Relaxed structures from a DFT study of the asymmetric 45.0° grain boundary (4 -4 1)/(-1 -14 10) (Σ99) in CsCl-type NiAl

They can include metastable forms and reference structures, such as a clean host or a free molecule. Learned potentials proposed many of the starting structures, and made any amorphous part.

A form of the boundary (192 Al and 192 Ni atoms), relaxed in r2SCAN:
384
Lattice="11.8076 0 -0.0032 -2.0837 11.9699 0.006 0.5957 -1.9611 32.585" pbc="T T T"
Ni -1.042 5.985 0
Ni 10.062 9.968 0.049
Al 9.735 3.754 0.211
Al 9.013 7.731 0.271
Al 8.349 11.732 0.253
Ni 8.7 1.517 0.45
Ni 7.99 5.493 0.478
Ni 7.305 9.509 0.534
Al 6.938 3.263 0.709
Al 6.259 7.253 0.758
Al 5.568 11.249 0.754
Ni 5.88 1.019 0.96
Ni 5.201 5.012 0.997
Ni 4.522 9.015 1.018
Al 4.138 2.784 1.23
Al 3.483 6.773 1.269
Al 2.761 10.753 1.265
Ni 3.099 0.531 1.483
Ni 2.423 4.558 1.525
Ni 1.731 8.519 1.521
Al 1.393 2.308 1.725
Al 0.688 6.29 1.774
Al 0.002 10.268 1.79
Ni 0.377 0.064 1.993
Ni -0.339 4.068 1.953
Ni -1.049 8.031 2.008
Al 10.456 1.816 2.188
Al 9.719 5.802 2.254
Al 9.042 9.791 2.291
Ni 8.7 3.546 2.412
Ni 7.996 7.56 2.533
Ni 7.315 11.558 2.483
Al 7.626 1.323 2.675
Al 6.967 5.321 2.729
Al 6.248 9.302 2.764
Ni 5.888 3.078 2.925
Ni 5.23 7.059 3.031
Ni 4.471 11.069 2.973
Al 4.825 0.847 3.204
Al 4.155 4.84 3.273
Al 3.487 8.811 3.26
Ni 3.089 2.604 3.512
Ni 2.421 6.588 3.536
Ni 1.739 10.581 3.558
Al 2.091 0.356 3.787
Al 1.377 4.352 3.765
Al 0.693 8.329 3.772
Ni 0.4 2.093 3.973
Ni -0.368 6.1 4.039
Ni -0.979 10.084 4.049
Al 11.162 -0.13 4.212
Al 10.434 3.861 4.158
Al 9.732 7.864 4.262
Ni 9.39 1.6 4.356
Ni 7.967 9.609 4.538
Al 7.646 3.384 4.613
Ni 8.721 5.64 4.559
Al 6.2 11.333 4.651
Al 6.962 7.375 4.79
Ni 6.552 1.133 4.891
Ni 5.966 5.165 4.973
Al 4.878 2.924 5.122
Ni 5.224 9.087 5.053
Al 4.172 6.85 5.276
Al 3.489 10.833 5.257
Ni 3.844 0.693 5.472
Ni 2.438 8.575 5.467
Ni 3.025 4.616 5.604
Al 1.312 6.362 5.828
Al 2.078 2.41 5.892
Al 0.759 10.441 5.876
Ni 0.308 4.116 5.952
Ni -0.356 8.152 6.009
Ni 1.059 0.209 6.095
Al 11.087 1.927 6.118
Al 9.727 9.963 6.197
Ni 9.975 -0.321 6.297
Ni 9.34 3.642 6.281
Al 10.416 5.895 6.385
Al 8.294 1.438 6.529
Ni 8.736 7.7 6.491
Ni 6.671 3.202 6.82
Al 7.674 5.481 6.797
Al 7.007 9.339 6.868
Ni 5.404 11.162 6.937
Al 5.676 0.778 7.131
Al 4.904 4.892 7.108
Ni 5.905 7.103 7.052
Al 4.202 9.004 7.239
Ni 4.137 2.595 7.294
Ni 3.066 6.581 7.443
Al 1.4 8.475 7.716
Al 11.408 -0.176 8.097
Ni 9.897 1.821 8.126
Ni 0.65 2.111 8.077
Ni 10.911 4.181 8.119
Al 1.6 4.446 8.076
Ni -0.293 10.619 8.08
Al 2.723 0.948 8.231
Ni 0.175 6.493 8.188
Al -1.35 8.415 8.171
Al 8.504 3.626 8.548
Al 2.101 10.743 8.888
Ni 3.719 4.088 9.055
Ni 5.857 8.494 9.126
Al 5.96 3.353 9.185
Al 4.637 6.362 9.232
Ni 3.245 8.45 9.223
Ni 4.456 10.771 9.173
Al 7.652 1 9.282
Ni 5.031 1.096 9.282
Ni 7.123 5.657 9.271
Al 6.958 10.587 9.333
Al 8.182 7.929 9.418
Al 9.759 5.621 9.674
Ni 9.419 10.152 9.942
Ni 10.15 0.565 10.068
Al 11.044 2.881 10.06
Al 0.776 0.509 10.265
Ni 1.741 2.795 10.304
Ni 0.264 5.136 10.285
Ni -1.137 7.706 10.332
Al 1.335 7.401 10.396
Al -0.013 9.887 10.403
Ni 3.114 0.157 10.71
Al 2.665 5.026 10.841
Al 4.055 2.487 10.935
Ni 5.154 4.774 11.115
Ni 2.368 9.649 11.072
Al 5.544 -0.14 11.176
Al 4.804 9.39 11.164
Ni 6.502 2.131 11.283
Al 7.601 4.393 11.344
Al 6.208 6.988 11.291
Ni 3.706 7.203 11.266
Ni 8.003 -0.335 11.403
Ni 7.278 9.165 11.419
Ni 8.615 6.637 11.649
Al 8.961 1.923 11.657
Ni 10.02 4.156 11.936
Al 10.432 -0.675 11.961
Al 9.657 8.889 12.082
Ni 11.388 1.634 12.16
Al -0.758 6.348 12.23
Al 0.637 3.868 12.346
Ni -1.031 11.125 12.302
Al 2.032 1.416 12.535
Ni 0.286 8.57 12.466
Ni 1.633 6.141 12.657
Al 1.342 10.855 12.817
Ni 3.049 3.627 12.854
Ni 4.461 1.15 13.015
Al 4.108 5.839 13.138
Al 2.691 8.35 13.053
Al 5.49 3.394 13.184
Ni 3.805 10.558 13.2
Ni 6.573 5.616 13.314
Ni 5.154 8.093 13.318
Al 6.902 0.86 13.364
Ni 7.915 3.128 13.485
Al 6.229 10.302 13.485
Al 7.596 7.836 13.622
Ni 9.321 0.581 13.771
Al 8.965 5.352 13.809
Al 10.335 2.844 14.016
Ni 8.659 10.04 14.01
Ni 10.012 7.575 14.15
Al 11.763 0.32 14.214
Ni -0.418 5.064 14.275
Ni 0.942 2.56 14.422
Al -0.73 9.797 14.399
Ni 2.383 0.091 14.644
Al 0.63 7.296 14.597
Al 2.002 4.803 14.749
Al 3.392 2.323 14.916
Ni 1.667 9.535 14.904
Al 4.807 -0.182 15.082
Ni 3.071 7.015 15.079
Ni 4.432 4.544 15.182
Ni 5.822 2.08 15.264
Al 4.118 9.267 15.268
Ni 7.244 -0.467 15.404
Al 5.52 6.769 15.354
Al 6.891 4.309 15.453
Al 8.267 1.809 15.629
Ni 6.56 8.991 15.566
Ni 7.954 6.528 15.729
Al 9.671 -0.73 15.847
Ni 9.314 4.047 15.912
Ni 10.694 1.525 16.087
Al 8.992 8.743 16.058
Al 10.375 6.26 16.217
Ni 12.101 -0.973 16.29
Al -0.064 3.763 16.369
Al 1.319 1.28 16.528
Ni -0.383 8.499 16.499
Ni 0.996 5.976 16.674
Al 0.64 10.753 16.74
Ni 2.357 3.496 16.857
Ni 3.751 1.032 17.02
Al 2.044 8.214 16.957
Al 3.42 5.714 17.133
Al 4.791 3.254 17.232
Ni 3.067 10.491 17.182
Al 6.193 0.757 17.318
Ni 4.489 7.944 17.322
Ni 5.879 5.479 17.404
Ni 7.239 3.008 17.507
Al 5.504 10.206 17.504
Ni 8.644 0.488 17.682
Al 6.919 7.701 17.67
Al 8.309 5.221 17.837
Ni 7.928 9.933 17.942
Al 9.681 2.728 17.989
Al 11.04 0.226 18.187
Ni 9.369 7.463 18.164
Ni 10.729 4.96 18.311
Ni 0.299 2.449 18.436
Al -1.452 9.703 18.372
Ni 1.652 -0.016 18.576
Al -0.024 7.18 18.57
Al 1.346 4.672 18.777
Ni 0.99 9.442 18.815
Al 2.715 2.188 18.964
Al 4.081 -0.278 19.101
Ni 2.396 6.896 19.101
Al 3.409 9.164 19.222
Ni 5.157 1.93 19.268
Ni 3.738 4.408 19.272
Ni 6.506 -0.535 19.386
Al 6.202 4.185 19.448
Al 4.821 6.63 19.402
Al 7.62 1.674 19.533
Ni 5.85 8.874 19.571
Ni 7.262 6.396 19.732
Al 8.969 -0.831 19.769
Ni 8.678 3.883 19.929
Ni 10.025 1.454 20.12
Al 8.279 8.608 20.051
Al 9.674 6.156 20.24
Ni 11.342 -1.101 20.284
Al 11.069 3.675 20.356
Ni -1.077 8.389 20.426
Al 0.654 1.135 20.504
Ni 0.29 5.868 20.65
Al -0.121 10.699 20.625
Ni 1.696 3.387 20.937
Al 1.35 8.101 20.929
Ni 3.032 0.859 21.167
Al 2.71 5.631 21.242
Ni 2.308 10.359 21.183
Ni 6.604 2.821 21.32
Al 4.103 3.036 21.295
Ni 3.809 7.893 21.303
Al 5.506 0.634 21.422
Al 4.767 10.164 21.41
Ni 7.943 0.375 21.514
Ni 5.157 5.25 21.471
Al 7.646 4.998 21.745
Al 6.256 7.536 21.651
Ni 7.197 9.867 21.876
Al 10.324 0.136 22.183
Al 8.976 2.622 22.19
Ni 11.448 2.317 22.254
Ni 10.047 4.888 22.301
Ni 8.57 7.228 22.282
Al 9.535 9.515 22.321
Al -0.733 7.143 22.526
Ni 0.161 9.459 22.518
Ni 0.892 -0.128 22.644
Al 0.552 4.402 22.912
Al 2.129 2.094 23.168
Al 3.353 -0.564 23.253
Ni 3.188 4.367 23.315
Ni 5.279 8.928 23.304
Al 2.659 9.024 23.304
Ni 5.855 -0.748 23.413
Ni 7.066 1.573 23.363
Al 5.674 3.661 23.354
Al 4.351 6.67 23.401
Ni 4.454 1.53 23.46
Ni 6.592 5.936 23.531
Al 8.21 -0.719 23.698
Al 1.807 6.397 24.038
Al 11.661 1.609 24.415
Ni 10.135 3.531 24.398
Al 7.588 9.075 24.355
Ni 10.604 -0.595 24.506
Al 8.711 5.578 24.51
Ni -0.6 5.842 24.467
Ni 9.66 7.913 24.509
Ni 0.414 8.203 24.46
Al -1.097 10.199 24.489
Al 8.911 1.548 24.87
Ni 7.245 3.443 25.143
Al 6.109 1.019 25.347
Ni 6.174 7.429 25.292
Ni 4.405 2.921 25.534
Al 5.407 5.132 25.478
Al 4.635 9.246 25.455
Ni 4.907 -1.139 25.649
Al 3.303 0.685 25.718
Al 2.637 4.542 25.789
Ni 3.64 6.822 25.766
Ni 1.574 2.323 26.095
Al 2.017 8.585 26.057
Al -0.105 4.128 26.201
Ni 0.971 6.382 26.305
Ni 0.336 10.345 26.289
Al 0.583 0.061 26.389
Al -0.776 8.096 26.469
Ni 9.252 9.815 26.491
Ni 10.667 1.872 26.577
Ni 10.003 5.907 26.634
Al 9.552 -0.417 26.71
Al 8.233 7.613 26.694
Al 8.999 3.662 26.758
Ni 7.286 5.407 26.982
Ni 7.873 1.449 27.119
Ni 6.467 9.33 27.114
Al 6.822 -0.809 27.33
Al 6.139 3.174 27.31
Ni 5.087 0.937 27.533
Al 5.432 7.099 27.464
Ni 4.345 4.858 27.613
Ni 3.759 8.891 27.695
Al 3.349 2.648 27.796
Al 4.11 -1.31 27.935
Ni 2.344 0.415 28.048
Ni 1.59 4.383 28.027
Al 2.665 6.64 27.973
Ni 0.921 8.424 28.23
Al 0.578 2.159 28.324
Al -0.123 6.163 28.429
Al -0.851 10.153 28.374
Ni 11.29 -0.06 28.537
Ni 10.679 3.924 28.547
Ni 9.911 7.931 28.613
Al 9.617 1.695 28.814
Al 8.933 5.671 28.822
Al 8.22 9.668 28.799
Ni 8.572 -0.558 29.028
Ni 7.89 3.435 29.05
Ni 7.221 7.419 29.074
Al 6.824 1.213 29.326
Al 6.156 5.184 29.313
Al 5.486 9.177 29.383
Ni 5.84 -1.045 29.613
Ni 5.081 2.964 29.555
Ni 4.423 6.946 29.662
Al 4.063 0.721 29.822
Al 3.344 4.703 29.858
Al 2.685 8.7 29.911
Ni 2.996 -1.534 30.103
Ni 2.315 2.464 30.053
Ni 1.611 6.478 30.174
Al 1.269 0.232 30.295
Al 0.592 4.221 30.332
Al -0.146 8.207 30.398
Ni 11.36 1.993 30.579
Ni 10.65 5.955 30.634
Ni 9.934 9.96 30.593
Al 10.308 -0.245 30.796
Al 9.622 3.733 30.813
Al 8.918 7.716 30.861
Ni 8.58 1.504 31.065
Ni 7.888 5.465 31.061
Ni 7.212 9.493 31.103
Al 7.55 -0.73 31.321
Al 6.828 3.25 31.317
Al 6.173 7.239 31.356
Ni 5.789 1.008 31.568
Ni 5.109 5.012 31.59
Ni 4.43 9.004 31.627
Al 4.743 -1.225 31.832
Al 4.052 2.77 31.828
Al 3.372 6.761 31.877
Ni 3.006 0.515 32.052
Ni 2.32 4.53 32.108
Ni 1.611 8.507 32.136
Al 1.962 -1.709 32.333
Al 1.297 2.293 32.315
Al 0.576 6.27 32.375
Ni 0.249 0.055 32.537

A form of the boundary (192 Al and 192 Ni atoms), relaxed in r2SCAN:
384
Lattice="11.8076 0 0.0036 -2.0837 11.9699 -0.0011 0.7453 -2.6547 32.656" pbc="T T T"
Ni -1.042 5.985 0
Ni 10.068 9.966 0.045
Al 9.722 3.749 0.215
Al 9.016 7.734 0.282
Al 8.346 11.73 0.255
Ni 8.694 1.515 0.461
Ni 7.976 5.495 0.502
Ni 7.303 9.503 0.54
Al 6.939 3.256 0.724
Al 6.253 7.256 0.765
Al 5.567 11.249 0.758
Ni 5.89 1.018 0.969
Ni 5.204 5.006 0.99
Ni 4.523 9.02 1.011
Al 4.144 2.771 1.236
Al 3.487 6.772 1.25
Al 2.77 10.759 1.265
Ni 3.1 0.529 1.489
Ni 2.431 4.538 1.484
Ni 1.751 8.526 1.523
Al 1.386 2.299 1.726
Al 0.704 6.291 1.727
Al 0.003 10.267 1.785
Ni -0.355 4.071 1.943
Ni 0.365 0.051 1.996
Ni -1.044 8.031 2.002
Al 10.448 1.809 2.21
Al 9.712 5.803 2.246
Al 9.041 9.783 2.306
Ni 8.707 3.553 2.435
Ni 7.976 7.548 2.546
Ni 7.32 11.539 2.496
Al 7.643 1.319 2.702
Al 6.941 5.305 2.74
Al 6.249 9.305 2.78
Ni 5.893 3.065 2.95
Ni 5.225 7.055 3.013
Ni 4.488 11.076 2.995
Al 4.839 0.843 3.208
Al 4.163 4.823 3.235
Al 3.495 8.823 3.249
Ni 3.081 2.59 3.528
Ni 2.432 6.587 3.485
Ni 1.745 10.579 3.558
Al 1.364 4.343 3.707
Al 0.712 8.341 3.749
Al 2.072 0.346 3.775
Ni -0.334 6.12 3.941
Ni 0.389 2.093 3.986
Ni -0.974 10.084 4.062
Al 11.163 -0.148 4.249
Al 10.445 3.859 4.184
Al 9.726 7.866 4.248
Ni 9.41 1.591 4.409
Ni 8.664 5.611 4.511
Al 7.661 3.368 4.627
Ni 7.949 9.582 4.59
Al 6.208 11.346 4.701
Al 6.921 7.342 4.812
Ni 6.563 1.139 4.941
Ni 5.921 5.11 5.011
Ni 5.195 9.108 5.05
Al 4.83 2.878 5.163
Al 4.175 6.847 5.222
Al 3.483 10.869 5.29
Ni 3.807 0.655 5.428
Ni 3.032 4.654 5.446
Ni 2.47 8.606 5.461
Al 1.362 6.392 5.747
Al 2.137 2.418 5.895
Al 0.786 10.417 5.904
Ni 0.378 4.146 5.979
Ni -0.303 8.18 5.976
Ni 1.154 0.18 6.145
Al 10.468 5.94 6.124
Al 11.155 1.905 6.154
Al 9.733 9.93 6.231
Ni 9.98 -0.324 6.349
Ni 9.382 3.692 6.335
Ni 8.699 7.667 6.448
Al 8.312 1.506 6.635
Ni 6.625 3.195 6.761
Al 7.621 5.373 6.875
Al 6.937 9.318 6.876
Ni 5.798 6.981 7.04
Ni 5.299 11.248 6.967
Al 5.539 1.021 7.11
Al 4.746 4.674 7.121
Al 4.222 8.988 7.255
Ni 3.138 6.595 7.366
Al 1.423 8.379 7.72
Al 1.952 4.478 7.934
Ni 0.27 6.286 8.046
Al 11.491 -0.203 8.111
Ni 0.883 2.176 8.093
Al 10.986 4.044 8.073
Al 2.893 0.798 8.158
Ni 10.025 1.751 8.187
Ni 9.443 6.035 8.212
Al -1.326 8.261 8.162
Ni -0.243 10.496 8.159
Ni 8.422 3.501 8.654
Ni 3.716 3.102 8.837
Al 2.239 10.539 8.915
Al 6.12 3.145 9.174
Al 4.695 6.118 9.225
Ni 3.341 8.221 9.218
Ni 5.977 8.227 9.152
Ni 4.627 10.52 9.235
Ni 5.191 0.811 9.323
Al 7.819 0.819 9.271
Ni 7.129 5.527 9.384
Al 7.084 10.288 9.457
Al 8.296 7.667 9.594
Ni 9.512 9.897 9.939
Ni 10.229 0.302 10.09
Al 11.177 2.515 10.171
Ni 0.38 4.77 10.218
Al 9.692 4.977 10.165
Al 0.878 0.13 10.328
Al 1.441 7.023 10.317
Ni -1.073 7.227 10.255
Al 0.07 9.51 10.384
Ni 1.84 2.353 10.473
Ni 3.206 -0.188 10.72
Al 2.806 4.584 10.702
Al 4.195 2.112 10.999
Ni 5.205 4.447 11.074
Ni 2.419 9.306 11.089
Al 5.628 -0.485 11.221
Ni 3.748 6.84 11.244
Al 4.866 9.054 11.194
Ni 6.614 1.783 11.312
Ni 8.083 -0.634 11.434
Al 7.615 4.039 11.422
Al 6.254 6.66 11.364
Ni 7.339 8.847 11.539
Al 9.058 1.594 11.726
Ni 8.668 6.32 11.847
Al 9.756 8.53 12.041
Al 8.433 10.98 11.973
Ni 10.141 3.759 12.115
Ni 11.495 1.293 12.233
Al -0.652 5.993 12.261
Ni -0.95 10.748 12.333
Al 0.752 3.526 12.383
Ni 0.373 8.198 12.429
Al 2.133 1.046 12.597
Ni 1.748 5.773 12.61
Ni 3.147 3.293 12.828
Al 1.419 10.503 12.842
Ni 4.562 0.79 13.053
Al 4.196 5.495 13.128
Al 2.766 8.004 13.058
Al 5.584 3.05 13.207
Ni 3.875 10.21 13.24
Ni 5.21 7.747 13.35
Al 6.992 0.51 13.404
Ni 6.652 5.273 13.409
Al 6.296 9.966 13.527
Ni 7.991 2.767 13.555
Al 7.657 7.503 13.714
Ni 9.407 0.223 13.812
Al 9.049 4.987 13.913
Ni 8.732 9.692 13.997
Al 10.43 2.468 14.126
Ni 10.088 7.227 14.144
Al 11.849 -0.036 14.261
Ni -0.314 4.702 14.308
Al -0.649 9.436 14.403
Ni 1.046 2.204 14.489
Al 0.717 6.944 14.578
Ni 2.463 -0.276 14.684
Al 2.103 4.452 14.74
Al 3.488 1.968 14.927
Ni 1.753 9.183 14.936
Al 4.892 -0.539 15.114
Ni 3.157 6.67 15.076
Ni 4.531 4.194 15.172
Ni 5.919 1.723 15.29
Al 4.195 8.914 15.301
Ni 7.329 -0.821 15.445
Al 5.595 6.418 15.408
Al 6.976 3.953 15.524
Ni 6.629 8.646 15.625
Al 8.356 1.455 15.686
Ni 8.031 6.179 15.816
Al 9.76 -1.085 15.879
Ni 9.399 3.69 16.024
Al 9.068 8.4 16.073
Ni 10.786 1.16 16.174
Al 10.458 5.909 16.235
Ni 0.378 -1.328 16.328
Al 0.021 3.405 16.42
Ni -0.307 8.154 16.482
Al 1.411 0.913 16.583
Ni 1.081 5.624 16.632
Ni 2.448 3.135 16.839
Al 0.719 10.398 16.776
Ni 3.85 0.668 17.031
Al 2.123 7.859 16.969
Al 3.503 5.361 17.132
Al 4.884 2.896 17.248
Ni 3.15 10.135 17.21
Al 6.284 0.4 17.354
Ni 4.561 7.591 17.365
Ni 5.948 5.12 17.484
Al 5.587 9.853 17.542
Ni 7.323 2.644 17.58
Ni 8.726 0.131 17.72
Al 6.991 7.346 17.729
Al 8.376 4.862 17.916
Ni 8.016 9.59 17.972
Al 9.762 2.37 18.078
Ni 9.433 7.11 18.167
Al 11.128 -0.122 18.252
Ni 10.793 4.611 18.347
Al -1.37 9.35 18.394
Ni 0.391 2.087 18.512
Al 0.05 6.846 18.529
Ni 1.747 -0.378 18.659
Al 1.43 4.327 18.742
Ni 1.072 9.091 18.843
Al 2.822 1.811 18.941
Al 4.183 -0.653 19.129
Ni 2.488 6.547 19.1
Ni 3.827 4.041 19.247
Ni 5.269 1.567 19.306
Al 3.488 8.804 19.252
Ni 6.604 -0.896 19.416
Al 4.896 6.264 19.449
Al 6.284 3.819 19.528
Al 7.713 1.31 19.598
Ni 5.917 8.524 19.603
Al 9.06 -1.189 19.814
Ni 7.332 6.021 19.827
Ni 8.731 3.541 20.046
Al 8.346 8.268 20.059
Ni 10.106 1.116 20.226
Ni 11.429 -1.434 20.322
Al 9.728 5.787 20.273
Al 11.131 3.32 20.395
Ni -1.016 8.021 20.423
Ni 0.338 5.555 20.54
Al 0.723 0.784 20.614
Al 2.046 -1.666 20.683
Ni 1.811 2.994 20.809
Al 1.421 7.72 20.93
Ni 3.14 0.467 21.117
Al 2.865 5.275 21.234
Ni 2.396 9.947 21.222
Al 4.226 2.654 21.291
Ni 3.865 7.531 21.343
Ni 6.731 2.474 21.411
Al 4.851 9.799 21.435
Al 5.613 0.26 21.462
Ni 8.061 0.008 21.566
Ni 5.274 4.867 21.581
Al 6.285 7.202 21.657
Ni 7.273 9.502 21.936
Al 7.673 4.73 21.953
Ni 8.64 6.961 22.183
Al 10.409 -0.196 22.272
Al 9.038 2.291 22.338
Al 9.601 9.184 22.328
Ni 11.552 2.086 22.4
Ni 10.099 4.544 22.438
Al 0.787 4.337 22.49
Al -0.698 6.799 22.485
Ni 0.25 9.012 22.566
Ni 0.967 -0.583 22.716
Al 2.183 1.647 23.062
Al 3.395 -0.974 23.199
Ni 3.35 3.787 23.272
Ni 5.288 8.503 23.332
Ni 5.852 -1.206 23.42
Ni 7.138 1.093 23.438
Al 5.784 3.196 23.43
Al 2.66 8.495 23.385
Ni 4.502 1.087 23.503
Al 4.359 6.169 23.482
Al 8.24 -1.226 23.741
Ni 6.763 6.212 23.819
Ni 2.057 5.813 24.001
Ni 1.036 3.279 24.444
Ni 10.722 -1.182 24.497
Al 11.805 1.053 24.494
Ni 0.454 7.563 24.469
Al 7.586 8.516 24.498
Al -1.011 9.517 24.544
Ni 10.209 3.028 24.61
Al -0.507 5.27 24.583
Ni 9.596 7.138 24.562
Al 8.527 4.836 24.722
Al 9.056 0.935 24.936
Ni 7.341 2.719 25.29
Al 6.257 0.326 25.401
Al 5.733 4.64 25.535
Al 4.94 8.293 25.546
Ni 4.681 2.333 25.616
Ni 5.18 -1.934 25.689
Al 3.542 -0.004 25.779
Al 2.858 3.941 25.781
Ni 3.854 6.119 25.895
Al 2.167 7.808 26.02
Ni 1.78 1.647 26.208
Ni 1.098 5.622 26.321
Ni 0.499 9.638 26.307
Al 0.746 -0.616 26.424
Al 0.011 3.374 26.532
Al -0.675 7.409 26.501
Ni 9.325 9.133 26.51
Ni 10.783 1.134 26.679
Ni 10.101 5.168 26.676
Al 9.693 -1.103 26.752
Al 8.343 6.896 26.761
Al 9.117 2.922 26.908
Ni 8.009 0.708 27.195
Ni 7.447 4.66 27.21
Ni 6.672 8.659 27.227
Al 6.996 -1.555 27.366
Al 6.304 2.467 27.434
Al 5.649 6.436 27.493
Ni 5.284 0.206 27.606
Ni 4.558 4.204 27.645
Ni 3.916 8.175 27.715
Al 3.558 1.972 27.844
Al 4.271 -2.032 27.955
Al 2.818 5.946 28.029
Ni 2.53 -0.268 28.066
Ni 1.815 3.703 28.145
Ni 1.069 7.723 28.247
Al 0.753 1.448 28.408
Al -0.684 9.462 28.407
Al 0.034 5.454 28.471
Ni 11.453 -0.77 28.593
Ni 10.813 3.194 28.714
Ni 10.09 7.221 28.67
Al 9.767 0.973 28.906
Al 9.115 4.971 28.949
Al 8.408 8.968 28.881
Ni 8.734 -1.265 29.097
Ni 7.398 6.724 29.127
Ni 8.047 2.727 29.171
Al 6.984 0.491 29.407
Al 6.316 4.491 29.42
Al 5.64 8.471 29.448
Ni 5.254 2.259 29.643
Ni 5.991 -1.763 29.661
Ni 4.586 6.248 29.706
Al 4.23 0.009 29.875
Al 3.538 4.009 29.916
Al 2.837 7.994 29.954
Ni 2.503 1.766 30.109
Ni 3.159 -2.226 30.16
Ni 1.772 5.761 30.221
Al 1.438 -0.469 30.35
Al 0.768 3.51 30.41
Al 0.031 7.505 30.446
Ni 11.523 1.283 30.654
Ni 10.834 5.243 30.713
Ni 10.114 9.262 30.659
Al 10.476 -0.953 30.87
Al 9.776 3.023 30.928
Al 9.093 7.015 30.93
Ni 8.729 0.788 31.133
Ni 8.048 4.776 31.172
Ni 7.379 8.785 31.167
Al 7.709 -1.446 31.391
Al 6.992 2.542 31.406
Al 6.335 6.543 31.42
Ni 5.956 0.294 31.645
Ni 5.275 4.307 31.666
Ni 4.589 8.296 31.687
Al 4.912 -1.935 31.898
Al 4.227 2.057 31.89
Al 3.54 6.058 31.931
Ni 3.176 -0.189 32.115
Ni 2.503 3.819 32.154
Ni 1.785 7.799 32.195
Al 2.133 -2.416 32.4
Al 1.463 1.579 32.374
Al 0.757 5.565 32.441
Ni 0.411 -0.652 32.611
